Relaxed surfaces of As2Ge2Ca (R-3m)

Miller indices refer to the conventional cell with roughly a = 3.9 Å, c = 25.4 Å. A slab's termination, or an adsorbate's site, needn't be the most stable one. Unless it was free, the lattice is the bulk crystal's, which may come from another functional.

A (0001) slab (4 As, 2 Ca and 4 Ge atoms), relaxed in r2SCAN+rVV10:
10
Lattice="3.935 0 0 -1.9675 3.4078 0 0 0 29.5976" pbc="T T F"
Ge 0 0 7.47
As 1.968 1.136 8.745
Ca 0 2.272 10.661
As 0 0 12.581
Ge 1.968 1.136 13.82
Ge 0 2.272 15.778
As 0 0 17.017
Ca 1.968 1.136 18.937
As 0 2.272 20.852
Ge 0 0 22.127

A (0 1 -1 11) slab (12 As, 6 Ca and 12 Ge atoms), relaxed in r2SCAN+rVV10:
30
Lattice="3.935 0 0 1.9675 14.9838 0 0 0 27.1766" pbc="T T F"
Ge 3.935 2.888 7.516
As 1.968 4.472 7.951
Ca 3.935 6.322 8.866
Ge 3.935 14.894 9.377
As 3.935 1.527 9.81
As 1.968 8.321 9.913
Ge 3.935 9.772 10.58
Ca 1.968 3.491 10.678
Ge 1.968 12.139 11.187
As 3.935 13.745 11.69
As 3.935 5.517 11.798
Ge 1.968 7.118 12.171
Ca 3.935 0.739 12.636
Ge 3.935 9.348 13.15
As 1.968 10.936 13.475
As 1.968 2.755 13.702
Ge 3.935 4.342 14.026
Ca 3.935 12.952 14.54
Ge 1.968 6.573 15.005
As 3.935 8.173 15.379
As 1.968 14.93 15.486
Ge 1.968 1.551 15.99
Ca 1.968 10.2 16.499
Ge 3.935 3.919 16.597
As 1.968 5.37 17.263
As 3.935 12.164 17.367
Ge 1.968 13.781 17.799
Ca 3.935 7.369 18.311
As 1.968 9.219 19.225
Ge 3.935 10.802 19.661

A (01-12) slab (10 As, 5 Ca and 10 Ge atoms), relaxed in r2SCAN+rVV10:
25
Lattice="3.935 0 0 0 8.5757 0 0 0 30.8745" pbc="T T F"
Ge 0 1.969 7.946
As 1.968 0.403 8.374
Ca 0 6.865 8.915
As 1.968 4.75 9.414
Ge 0 3.359 10.163
Ge 1.968 0.895 10.876
As 0 8.004 11.638
Ca 1.968 5.857 12.15
As 0 3.683 12.722
Ge 1.968 2.195 13.472
Ge 0 0.012 14.127
As 1.968 7.097 14.893
Ca 0 4.964 15.437
As 1.968 2.831 15.981
Ge 0 1.341 16.747
Ge 1.968 7.733 17.403
As 0 6.246 18.152
Ca 1.968 4.072 18.725
As 0 1.924 19.236
Ge 1.968 0.458 19.998
Ge 0 6.57 20.712
As 1.968 5.178 21.46
Ca 0 3.064 21.96
As 1.968 0.95 22.501
Ge 0 7.96 22.928

A (01-18) slab (12 As, 6 Ca and 12 Ge atoms), relaxed in r2SCAN+rVV10:
30
Lattice="3.935 0 0 0 12.2867 0 0 0 28.0954" pbc="T T F"
Ge 0 3.53 7.507
As 1.968 5.159 7.657
Ca 0 7.137 8.308
As 1.968 9.269 9.032
Ge 0 10.794 9.481
Ge 1.968 0.923 9.753
As 0 2.568 10.002
Ca 1.968 4.65 10.512
As 0 6.756 11.303
Ge 1.968 8.39 11.431
Ge 0 10.691 12.106
As 1.968 0.045 12.202
Ca 0 2.185 12.885
As 1.968 4.328 13.596
Ge 0 5.987 13.739
Ge 1.968 8.189 14.356
As 0 9.847 14.499
Ca 1.968 11.99 15.211
As 0 1.844 15.893
Ge 1.968 3.485 15.989
Ge 0 5.786 16.664
As 1.968 7.419 16.793
Ca 0 9.526 17.584
As 1.968 11.608 18.093
Ge 0 0.966 18.343
Ge 1.968 3.382 18.615
As 0 4.906 19.064
Ca 1.968 7.039 19.787
As 0 9.016 20.439
Ge 1.968 10.646 20.588
